Relaxed structures from a DFT study of Cu at the Σ7 (321)[-111] symmetric tilt grain boundary in fcc Ir

They can include metastable forms and reference structures, such as a clean host or a free molecule. Learned potentials proposed many of the starting structures, and made any amorphous part.

A periodic cell (CuIr143), relaxed in r2SCAN with the first 24 atoms held:
144
Lattice="8.8796 -4.1531 0 2.2199 8.3061 0 0 0 25.2326" pbc="T T T"
Ir 6.044 -2.515 0.535
Ir 3.824 1.638 0.535
Ir 1.605 5.791 0.535
Ir 3.997 -0.877 0.887
Ir 1.778 3.276 0.887
Ir 8.437 3.276 0.887
Ir 1.645 0.376 1.403
Ir 8.305 0.376 1.403
Ir 6.084 4.529 1.403
Ir 8.294 -2.226 1.959
Ir 6.074 1.927 1.959
Ir 3.854 6.08 1.959
Ir 4.964 -2.226 23.273
Ir 2.744 1.927 23.273
Ir 9.404 1.927 23.273
Ir 4.974 0.376 23.83
Ir 2.755 4.529 23.83
Ir 9.414 4.529 23.83
Ir 7.328 -0.877 24.346
Ir 5.107 3.276 24.346
Ir 2.888 7.429 24.346
Ir 0.495 1.638 24.697
Ir 7.154 1.638 24.697
Ir 4.934 5.791 24.697
Ir 6.107 -0.74 2.472
Ir 3.89 3.412 2.475
Ir 10.548 3.414 2.473
Ir 3.876 0.732 2.978
Ir 1.657 4.886 2.976
Ir 8.316 4.885 2.977
Ir 1.655 2.223 3.481
Ir 8.316 2.219 3.475
Ir 6.096 6.37 3.475
Ir 1.67 -0.441 4.003
Ir 8.328 -0.443 3.994
Ir 6.107 3.711 3.999
Ir 8.324 -3.119 4.511
Ir 6.103 1.034 4.504
Ir 3.883 5.194 4.508
Ir 6.114 -1.641 5.048
Ir 10.55 2.515 5.047
Ir 3.902 2.517 5.05
Ir 3.892 -0.164 5.554
Ir 1.671 3.993 5.554
Ir 8.332 3.992 5.551
Ir 1.66 1.329 6.037
Ir 8.32 1.33 6.032
Ir 6.1 5.478 6.039
Ir 8.339 -1.329 6.586
Ir 6.11 2.816 6.585
Ir 3.891 6.982 6.596
Ir 6.109 0.158 7.067
Ir 3.885 4.314 7.069
Ir 10.545 4.311 7.073
Ir 6.115 -2.525 7.58
Ir 3.877 1.634 7.579
Ir 1.664 5.786 7.574
Ir 3.893 -1.042 8.119
Ir 1.674 3.115 8.111
Ir 8.319 3.107 8.12
Ir 1.67 0.441 8.621
Ir 8.333 0.455 8.623
Ir 6.109 4.596 8.619
Ir 8.34 -2.22 9.147
Ir 6.118 1.936 9.144
Ir 3.899 6.092 9.147
Ir 6.122 -0.732 9.643
Ir 3.897 3.422 9.636
Cu 10.555 3.411 9.576
Ir 3.892 0.738 10.146
Ir 1.662 4.911 10.145
Ir 8.324 4.898 10.131
Ir 1.7 2.225 10.659
Ir 8.353 2.224 10.667
Ir 6.152 6.378 10.663
Ir 1.705 -0.356 11.231
Ir 8.356 -0.377 11.212
Ir 6.138 3.781 11.211
Ir 8.262 -3.288 11.678
Ir 6.007 0.873 11.733
Ir 3.779 5.034 11.714
Ir 10.636 2.533 12.02
Ir 6.193 -1.647 12.078
Ir 3.959 2.519 12.076
Ir 9.49 -1.629 13.146
Ir 7.282 2.52 13.15
Ir 5.064 6.668 13.149
Ir 2.671 0.888 13.51
Ir 9.348 0.912 13.51
Ir 7.114 5.037 13.501
Ir 5.021 -0.379 14.012
Ir 2.792 3.768 14.014
Ir 9.467 3.768 13.994
Ir 2.794 6.382 14.548
Ir 7.242 -1.928 14.572
Ir 5.027 2.226 14.566
Ir 0.552 0.744 15.08
Ir 7.218 0.741 15.081
Ir 4.992 4.896 15.082
Ir 2.783 -0.735 15.586
Ir 9.441 -0.734 15.587
Ir 7.222 3.421 15.589
Ir 5.005 -2.218 16.087
Ir 2.784 1.934 16.085
Ir 9.444 1.937 16.087
Ir 4.996 0.444 16.609
Ir 2.774 4.598 16.607
Ir 9.433 4.596 16.606
Ir 7.218 -1.038 17.119
Ir 4.998 3.115 17.114
Ir 2.779 7.266 17.113
Ir 0.551 1.637 17.653
Ir 7.21 1.637 17.655
Ir 4.989 5.79 17.654
Ir 2.772 0.159 18.162
Ir 9.432 0.161 18.162
Ir 7.212 4.312 18.163
Ir 5.004 -1.329 18.647
Ir 2.785 2.825 18.646
Ir 9.444 2.825 18.646
Ir 7.207 -2.827 19.193
Ir 4.987 1.327 19.194
Ir 2.767 5.481 19.194
Ir 0.559 -0.159 19.677
Ir 7.22 -0.16 19.68
Ir 4.999 3.993 19.679
Ir 9.441 -1.638 20.185
Ir 7.221 2.515 20.186
Ir 5.001 6.668 20.186
Ir 2.773 1.038 20.723
Ir 9.433 1.037 20.725
Ir 7.213 5.191 20.725
Ir 4.997 -0.443 21.232
Ir 2.779 3.709 21.232
Ir 9.438 3.709 21.233
Ir 7.206 -1.936 21.757
Ir 4.986 2.217 21.758
Ir 2.766 6.371 21.758
Ir 0.547 0.733 22.255
Ir 7.207 0.733 22.255
Ir 4.987 4.886 22.255
Ir 2.778 -0.742 22.757
Ir 9.438 -0.742 22.758
Ir 7.218 3.411 22.758

A slab (CuIr143), relaxed in r2SCAN with the first 24 atoms held:
144
Lattice="8.8796 -4.1531 0 2.2199 8.3061 0 0 0 37.08" pbc="T T F"
Ir 4.966 -2.221 16.586
Ir 2.746 1.932 16.586
Ir 9.406 1.932 16.586
Ir 4.966 0.387 17.135
Ir 2.747 4.539 17.135
Ir 9.406 4.539 17.135
Ir 7.329 -0.869 17.655
Ir 5.109 3.284 17.655
Ir 2.889 7.437 17.655
Ir 0.492 1.646 18.005
Ir 7.152 1.646 18.005
Ir 4.932 5.799 18.005
Ir 6.042 -2.507 19.076
Ir 3.822 1.646 19.076
Ir 1.602 5.799 19.076
Ir 3.999 -0.869 19.426
Ir 1.779 3.284 19.426
Ir 8.438 3.284 19.426
Ir 1.636 0.387 19.946
Ir 8.297 0.386 19.946
Ir 6.076 4.539 19.946
Ir 8.296 -2.221 20.495
Ir 6.076 1.932 20.495
Ir 3.856 6.085 20.495
Ir 9.525 -1.605 6.496
Ir 7.305 2.548 6.496
Ir 5.085 6.701 6.496
Ir 2.788 1.036 6.933
Ir 9.448 1.036 6.933
Ir 7.228 5.189 6.933
Ir 4.989 -0.463 7.405
Ir 2.769 3.69 7.405
Ir 9.429 3.69 7.405
Ir 7.229 -1.943 7.844
Ir 5.009 2.21 7.844
Ir 2.789 6.363 7.844
Ir 0.526 0.702 8.301
Ir 7.186 0.702 8.302
Ir 4.966 4.855 8.302
Ir 2.757 -0.736 8.905
Ir 9.417 -0.736 8.905
Ir 7.197 3.417 8.905
Ir 5.003 -2.207 9.434
Ir 2.783 1.946 9.434
Ir 9.442 1.946 9.434
Ir 5.009 0.461 9.933
Ir 2.789 4.614 9.933
Ir 9.448 4.614 9.933
Ir 7.226 -1.016 10.425
Ir 5.006 3.137 10.425
Ir 2.786 7.29 10.425
Ir 0.546 1.647 10.956
Ir 7.205 1.647 10.956
Ir 4.986 5.8 10.956
Ir 2.766 0.162 11.446
Ir 9.426 0.162 11.446
Ir 7.206 4.315 11.446
Ir 4.996 -1.328 11.952
Ir 2.776 2.825 11.952
Ir 9.435 2.825 11.952
Ir 7.204 -2.829 12.494
Ir 4.984 1.325 12.494
Ir 2.764 5.478 12.494
Ir 0.559 -0.158 12.984
Ir 7.219 -0.159 12.984
Ir 4.999 3.995 12.984
Ir 9.439 -1.636 13.5
Ir 7.22 2.517 13.5
Ir 5 6.67 13.5
Ir 2.777 1.043 14.032
Ir 9.436 1.043 14.032
Ir 7.217 5.196 14.031
Ir 4.998 -0.442 14.543
Ir 2.778 3.711 14.543
Ir 9.438 3.711 14.543
Ir 7.205 -1.934 15.062
Ir 4.985 2.219 15.062
Ir 2.765 6.372 15.062
Ir 0.547 0.732 15.56
Ir 7.207 0.732 15.559
Ir 4.987 4.885 15.56
Ir 2.777 -0.742 16.06
Ir 9.436 -0.742 16.059
Ir 7.217 3.411 16.059
Ir 6.107 -0.743 21.023
Ir 3.886 3.411 21.022
Ir 10.547 3.411 21.021
Ir 3.876 0.732 21.522
Ir 1.658 4.886 21.523
Ir 8.318 4.886 21.521
Ir 1.654 2.218 22.02
Ir 8.315 2.219 22.017
Ir 6.094 6.373 22.019
Ir 1.67 -0.44 22.539
Ir 8.329 -0.442 22.537
Ir 6.109 3.712 22.536
Ir 6.107 1.043 23.047
Ir 8.325 -3.115 23.061
Ir 3.886 5.197 23.051
Ir 6.109 -1.635 23.58
Ir 3.888 2.517 23.579
Ir 10.548 2.516 23.581
Ir 3.888 -0.158 24.098
Ir 1.669 3.995 24.095
Ir 8.324 3.993 24.094
Ir 1.657 1.33 24.597
Ir 8.317 1.325 24.587
Ir 6.094 5.478 24.588
Ir 8.325 -1.326 25.133
Ir 6.101 2.828 25.122
Ir 3.886 6.981 25.129
Ir 6.097 0.16 25.628
Ir 3.876 4.318 25.636
Ir 10.535 4.317 25.628
Ir 6.097 -2.51 26.124
Ir 3.884 1.651 26.127
Ir 1.66 5.803 26.129
Ir 3.896 -1.018 26.657
Ir 1.675 3.131 26.658
Ir 8.331 3.138 26.656
Ir 8.342 0.47 27.139
Ir 1.675 0.461 27.155
Ir 6.122 4.614 27.151
Ir 8.335 -2.213 27.649
Ir 6.099 1.938 27.638
Ir 3.881 6.11 27.66
Ir 6.094 -0.737 28.167
Ir 3.86 3.417 28.173
Ir 10.521 3.422 28.179
Ir 3.858 0.706 28.764
Ir 1.655 4.88 28.755
Ir 8.312 4.854 28.771
Ir 8.324 2.197 29.197
Ir 1.685 2.207 29.256
Ir 6.123 6.373 29.251
Ir 1.658 -0.479 29.68
Ir 8.336 -0.438 29.664
Ir 6.109 3.686 29.676
Ir 8.356 -3.067 30.126
Ir 6.113 1.034 30.143
Ir 3.956 5.173 30.12
Ir 6.209 -1.591 30.579
Ir 3.98 2.548 30.583
Cu 10.639 2.543 30.561

A slab (CuIr143), relaxed in r2SCAN with the first 24 atoms held:
144
Lattice="8.8796 -4.1531 0 2.2199 8.3061 0 0 0 37.08" pbc="T T F"
Ir 4.966 -2.221 16.586
Ir 2.746 1.932 16.586
Ir 9.406 1.932 16.586
Ir 4.966 0.387 17.135
Ir 2.747 4.539 17.135
Ir 9.406 4.539 17.135
Ir 7.329 -0.869 17.655
Ir 5.109 3.284 17.655
Ir 2.889 7.437 17.655
Ir 0.492 1.646 18.005
Ir 7.152 1.646 18.005
Ir 4.932 5.799 18.005
Ir 6.042 -2.507 19.076
Ir 3.822 1.646 19.076
Ir 1.602 5.799 19.076
Ir 3.999 -0.869 19.426
Ir 1.779 3.284 19.426
Ir 8.438 3.284 19.426
Ir 1.636 0.387 19.946
Ir 8.297 0.386 19.946
Ir 6.076 4.539 19.946
Ir 8.296 -2.221 20.495
Ir 6.076 1.932 20.495
Ir 3.856 6.085 20.495
Ir 9.525 -1.605 6.496
Ir 7.305 2.548 6.496
Ir 5.085 6.701 6.496
Ir 2.788 1.036 6.933
Ir 9.448 1.036 6.933
Ir 7.228 5.189 6.933
Ir 4.989 -0.463 7.405
Ir 2.769 3.69 7.405
Ir 9.429 3.69 7.405
Ir 7.229 -1.944 7.844
Ir 5.009 2.21 7.844
Ir 2.789 6.363 7.844
Ir 0.526 0.702 8.302
Ir 7.186 0.702 8.301
Ir 4.966 4.855 8.302
Ir 2.757 -0.736 8.906
Ir 9.417 -0.736 8.906
Ir 7.197 3.417 8.905
Ir 5.003 -2.207 9.434
Ir 2.783 1.946 9.434
Ir 9.443 1.946 9.434
Ir 5.009 0.461 9.933
Ir 2.789 4.614 9.933
Ir 9.449 4.614 9.933
Ir 7.226 -1.016 10.425
Ir 5.006 3.136 10.425
Ir 2.786 7.29 10.425
Ir 0.546 1.647 10.956
Ir 7.205 1.647 10.956
Ir 4.986 5.8 10.956
Ir 2.766 0.162 11.446
Ir 9.426 0.162 11.446
Ir 7.206 4.315 11.446
Ir 4.996 -1.328 11.952
Ir 2.776 2.825 11.952
Ir 9.435 2.825 11.952
Ir 7.204 -2.829 12.494
Ir 4.984 1.325 12.494
Ir 2.764 5.478 12.494
Ir 0.56 -0.159 12.984
Ir 7.219 -0.159 12.985
Ir 4.999 3.995 12.984
Ir 9.439 -1.636 13.5
Ir 7.22 2.517 13.499
Ir 5 6.67 13.5
Ir 2.777 1.043 14.032
Ir 9.437 1.043 14.032
Ir 7.217 5.196 14.032
Ir 4.998 -0.442 14.543
Ir 2.778 3.711 14.542
Ir 9.438 3.711 14.543
Ir 7.205 -1.934 15.062
Ir 4.985 2.219 15.062
Ir 2.765 6.372 15.062
Ir 0.547 0.732 15.559
Ir 7.207 0.732 15.56
Ir 4.987 4.885 15.559
Ir 2.777 -0.742 16.059
Ir 9.437 -0.742 16.059
Ir 7.217 3.411 16.059
Ir 6.107 -0.742 21.021
Ir 3.886 3.413 21.023
Ir 10.546 3.411 21.024
Ir 3.877 0.733 21.521
Ir 1.658 4.888 21.523
Ir 8.315 4.885 21.52
Ir 1.654 2.221 22.02
Ir 8.315 2.216 22.028
Ir 6.094 6.373 22.016
Ir 1.668 -0.441 22.539
Ir 8.328 -0.44 22.538
Ir 6.105 3.712 22.539
Ir 8.326 -3.108 23.046
Ir 6.102 1.043 23.045
Ir 3.884 5.198 23.05
Ir 6.11 -1.635 23.581
Ir 3.888 2.517 23.581
Ir 10.551 2.527 23.592
Ir 3.888 -0.159 24.094
Ir 1.669 3.999 24.1
Ir 8.328 3.998 24.095
Ir 1.654 1.327 24.586
Ir 8.315 1.329 24.587
Ir 6.094 5.476 24.583
Ir 8.328 -1.325 25.129
Ir 6.106 2.825 25.126
Ir 3.896 6.979 25.134
Ir 6.098 0.165 25.627
Ir 3.877 4.311 25.634
Ir 10.537 4.31 25.63
Ir 6.101 -2.499 26.12
Ir 3.878 1.642 26.125
Ir 1.658 5.801 26.133
Ir 3.884 -1.026 26.65
Ir 1.669 3.141 26.663
Ir 8.337 3.136 26.651
Ir 1.678 0.462 27.149
Ir 6.122 4.611 27.147
Ir 8.328 0.443 27.165
Ir 8.334 -2.195 27.644
Ir 6.131 1.938 27.649
Ir 3.888 6.097 27.656
Ir 6.081 -0.746 28.146
Ir 3.877 3.413 28.174
Ir 10.521 3.436 28.172
Ir 3.849 0.692 28.79
Ir 1.649 4.858 28.756
Ir 8.3 4.876 28.782
Ir 1.69 2.207 29.209
Ir 8.337 2.208 29.224
Ir 6.117 6.362 29.235
Ir 1.65 -0.442 29.674
Ir 6.12 3.696 29.668
Cu 8.462 -0.395 29.809
Ir 8.304 -3.089 30.147
Ir 6.126 0.992 30.157
Ir 3.89 5.171 30.159
Ir 6.291 -1.512 30.545
Ir 4.031 2.536 30.573
Ir 10.649 2.542 30.561

A slab (CuIr143), relaxed in r2SCAN with the first 24 atoms held:
144
Lattice="8.8796 -4.1531 0 2.2199 8.3061 0 0 0 37.08" pbc="T T F"
Ir 4.966 -2.221 16.586
Ir 2.746 1.932 16.586
Ir 9.406 1.932 16.586
Ir 4.966 0.387 17.135
Ir 2.747 4.539 17.135
Ir 9.406 4.539 17.135
Ir 7.329 -0.869 17.655
Ir 5.109 3.284 17.655
Ir 2.889 7.437 17.655
Ir 0.492 1.646 18.005
Ir 7.152 1.646 18.005
Ir 4.932 5.799 18.005
Ir 6.042 -2.507 19.076
Ir 3.822 1.646 19.076
Ir 1.602 5.799 19.076
Ir 3.999 -0.869 19.426
Ir 1.779 3.284 19.426
Ir 8.438 3.284 19.426
Ir 1.636 0.387 19.946
Ir 8.297 0.386 19.946
Ir 6.076 4.539 19.946
Ir 8.296 -2.221 20.495
Ir 6.076 1.932 20.495
Ir 3.856 6.085 20.495
Ir 9.526 -1.605 6.496
Ir 7.306 2.548 6.496
Ir 5.086 6.701 6.496
Ir 2.789 1.036 6.933
Ir 9.449 1.036 6.933
Ir 7.228 5.189 6.933
Ir 4.989 -0.463 7.405
Ir 2.769 3.69 7.405
Ir 9.429 3.69 7.405
Ir 7.229 -1.944 7.844
Ir 5.009 2.209 7.844
Ir 2.789 6.363 7.844
Ir 0.527 0.702 8.301
Ir 7.186 0.702 8.302
Ir 4.966 4.855 8.301
Ir 2.757 -0.736 8.905
Ir 9.417 -0.736 8.905
Ir 7.197 3.417 8.905
Ir 5.003 -2.207 9.434
Ir 2.783 1.946 9.434
Ir 9.443 1.946 9.434
Ir 5.009 0.461 9.933
Ir 2.789 4.614 9.933
Ir 9.449 4.614 9.933
Ir 7.226 -1.017 10.425
Ir 5.006 3.137 10.425
Ir 2.786 7.29 10.425
Ir 0.546 1.647 10.956
Ir 7.206 1.647 10.956
Ir 4.986 5.8 10.956
Ir 2.766 0.162 11.446
Ir 9.426 0.162 11.446
Ir 7.206 4.315 11.446
Ir 4.996 -1.328 11.952
Ir 2.776 2.825 11.952
Ir 9.436 2.825 11.952
Ir 7.205 -2.829 12.493
Ir 4.985 1.324 12.494
Ir 2.765 5.478 12.494
Ir 0.56 -0.159 12.984
Ir 7.219 -0.159 12.984
Ir 5 3.995 12.984
Ir 9.44 -1.636 13.5
Ir 7.22 2.517 13.5
Ir 5 6.67 13.5
Ir 2.777 1.043 14.031
Ir 9.437 1.043 14.032
Ir 7.217 5.196 14.031
Ir 4.998 -0.442 14.543
Ir 2.778 3.711 14.543
Ir 9.438 3.711 14.543
Ir 7.205 -1.934 15.062
Ir 4.985 2.219 15.062
Ir 2.765 6.372 15.062
Ir 0.547 0.732 15.559
Ir 7.207 0.732 15.56
Ir 4.987 4.885 15.559
Ir 2.777 -0.742 16.06
Ir 9.437 -0.742 16.059
Ir 7.217 3.411 16.059
Ir 6.107 -0.74 21.021
Ir 3.887 3.411 21.022
Ir 10.547 3.412 21.021
Ir 3.874 0.733 21.522
Ir 1.656 4.885 21.521
Ir 8.317 4.886 21.521
Ir 1.654 2.22 22.02
Ir 8.315 2.221 22.018
Ir 6.096 6.374 22.019
Ir 1.666 -0.445 22.547
Ir 8.328 -0.44 22.537
Ir 6.106 3.712 22.538
Ir 8.323 -3.108 23.048
Ir 6.105 1.043 23.047
Ir 3.885 5.197 23.049
Ir 6.109 -1.633 23.581
Ir 3.89 2.52 23.581
Ir 10.546 2.517 23.58
Ir 3.891 -0.15 24.104
Ir 1.67 3.997 24.099
Ir 8.328 3.996 24.097
Ir 1.652 1.329 24.586
Ir 8.312 1.327 24.583
Ir 6.094 5.479 24.584
Ir 8.326 -1.328 25.125
Ir 6.102 2.827 25.126
Ir 3.887 6.98 25.122
Ir 6.108 0.166 25.638
Ir 3.878 4.314 25.636
Ir 10.537 4.313 25.634
Ir 6.096 -2.508 26.12
Ir 3.876 1.645 26.129
Ir 1.659 5.801 26.124
Ir 3.895 -1.017 26.655
Ir 1.679 3.149 26.659
Ir 8.334 3.136 26.651
Ir 1.682 0.461 27.137
Ir 8.332 0.459 27.148
Ir 6.11 4.615 27.159
Ir 8.339 -2.206 27.638
Ir 6.109 1.949 27.646
Ir 3.897 6.09 27.662
Ir 6.092 -0.741 28.168
Ir 3.858 3.44 28.192
Ir 10.527 3.408 28.179
Ir 3.851 0.685 28.777
Ir 1.632 4.871 28.761
Ir 8.29 4.856 28.78
Ir 1.694 2.209 29.226
Ir 8.324 2.217 29.234
Ir 6.135 6.361 29.2
Ir 8.323 -0.466 29.677
Ir 1.629 -0.442 29.665
Ir 6.094 3.691 29.665
Ir 8.329 -3.105 30.14
Ir 6.128 1.019 30.148
Cu 3.922 5.222 30.178
Ir 6.195 -1.603 30.585
Ir 4.011 2.49 30.57
Ir 10.627 2.574 30.584

A slab (CuIr143), relaxed in r2SCAN with the first 24 atoms held:
144
Lattice="8.8796 -4.1531 0 2.2199 8.3061 0 0 0 37.08" pbc="T T F"
Ir 4.966 -2.221 16.586
Ir 2.746 1.932 16.586
Ir 9.406 1.932 16.586
Ir 4.966 0.387 17.135
Ir 2.747 4.539 17.135
Ir 9.406 4.539 17.135
Ir 7.329 -0.869 17.655
Ir 5.109 3.284 17.655
Ir 2.889 7.437 17.655
Ir 0.492 1.646 18.005
Ir 7.152 1.646 18.005
Ir 4.932 5.799 18.005
Ir 6.042 -2.507 19.076
Ir 3.822 1.646 19.076
Ir 1.602 5.799 19.076
Ir 3.999 -0.869 19.426
Ir 1.779 3.284 19.426
Ir 8.438 3.284 19.426
Ir 1.636 0.387 19.946
Ir 8.297 0.386 19.946
Ir 6.076 4.539 19.946
Ir 8.296 -2.221 20.495
Ir 6.076 1.932 20.495
Ir 3.856 6.085 20.495
Ir 9.525 -1.605 6.496
Ir 7.305 2.548 6.496
Ir 5.085 6.701 6.496
Ir 2.788 1.036 6.933
Ir 9.448 1.036 6.933
Ir 7.228 5.189 6.933
Ir 4.989 -0.463 7.404
Ir 2.769 3.69 7.404
Ir 9.428 3.69 7.404
Ir 7.228 -1.943 7.844
Ir 5.008 2.21 7.844
Ir 2.789 6.363 7.844
Ir 0.526 0.702 8.301
Ir 7.186 0.702 8.301
Ir 4.966 4.855 8.301
Ir 2.757 -0.736 8.905
Ir 9.417 -0.736 8.905
Ir 7.197 3.417 8.905
Ir 5.003 -2.207 9.433
Ir 2.783 1.946 9.433
Ir 9.442 1.946 9.433
Ir 5.009 0.461 9.932
Ir 2.789 4.614 9.932
Ir 9.448 4.614 9.932
Ir 7.226 -1.017 10.424
Ir 5.006 3.137 10.425
Ir 2.786 7.29 10.424
Ir 0.546 1.647 10.956
Ir 7.205 1.647 10.956
Ir 4.985 5.8 10.956
Ir 2.766 0.162 11.446
Ir 9.426 0.162 11.446
Ir 7.206 4.315 11.446
Ir 4.995 -1.328 11.952
Ir 2.776 2.825 11.952
Ir 9.435 2.825 11.952
Ir 7.204 -2.828 12.493
Ir 4.984 1.324 12.493
Ir 2.764 5.478 12.493
Ir 0.559 -0.159 12.984
Ir 7.219 -0.158 12.984
Ir 4.999 3.995 12.984
Ir 9.439 -1.636 13.499
Ir 7.219 2.517 13.5
Ir 5 6.67 13.499
Ir 2.777 1.043 14.031
Ir 9.437 1.043 14.031
Ir 7.217 5.196 14.032
Ir 4.998 -0.442 14.543
Ir 2.778 3.711 14.542
Ir 9.438 3.711 14.542
Ir 7.205 -1.934 15.061
Ir 4.985 2.219 15.061
Ir 2.765 6.372 15.062
Ir 0.547 0.732 15.559
Ir 7.207 0.732 15.56
Ir 4.987 4.885 15.559
Ir 2.777 -0.742 16.059
Ir 9.436 -0.742 16.059
Ir 7.217 3.411 16.06
Ir 6.105 -0.743 21.02
Ir 3.887 3.411 21.021
Ir 10.546 3.415 21.016
Ir 3.877 0.731 21.521
Ir 1.653 4.894 21.526
Ir 8.318 4.886 21.523
Ir 1.654 2.221 22.018
Ir 8.314 2.222 22.012
Ir 6.093 6.373 22.015
Ir 1.667 -0.438 22.537
Ir 8.331 -0.44 22.538
Ir 6.109 3.709 22.534
Ir 6.106 1.041 23.049
Ir 3.892 5.197 23.048
Ir 8.323 -3.11 23.05
Ir 6.109 -1.64 23.585
Ir 3.888 2.514 23.581
Ir 10.551 2.52 23.581
Ir 3.893 -0.16 24.096
Ir 1.671 3.99 24.099
Ir 8.33 3.998 24.095
Ir 1.644 1.326 24.595
Ir 8.315 1.327 24.586
Ir 6.087 5.47 24.586
Ir 8.327 -1.323 25.115
Ir 6.108 2.823 25.125
Ir 3.887 6.981 25.128
Ir 6.11 0.155 25.637
Ir 3.875 4.314 25.629
Ir 10.539 4.31 25.625
Ir 6.088 -2.514 26.13
Ir 3.875 1.644 26.125
Ir 1.658 5.796 26.116
Ir 3.898 -1.016 26.649
Ir 1.671 3.135 26.656
Ir 8.347 3.144 26.651
Ir 1.679 0.465 27.145
Ir 8.345 0.471 27.147
Ir 6.12 4.614 27.146
Cu 8.318 -2.211 27.593
Ir 6.116 1.947 27.648
Ir 3.898 6.095 27.636
Ir 6.096 -0.736 28.169
Ir 3.865 3.414 28.164
Ir 10.534 3.416 28.166
Ir 3.857 0.695 28.772
Ir 1.633 4.857 28.767
Ir 8.303 4.859 28.781
Ir 1.659 2.218 29.247
Ir 8.341 2.21 29.231
Ir 6.116 6.361 29.227
Ir 8.333 -0.495 29.638
Ir 1.646 -0.459 29.657
Ir 6.115 3.696 29.671
Ir 8.343 -3.108 30.076
Ir 6.118 1.028 30.147
Ir 3.902 5.19 30.136
Ir 6.2 -1.589 30.568
Ir 3.997 2.55 30.56
Ir 10.63 2.54 30.578
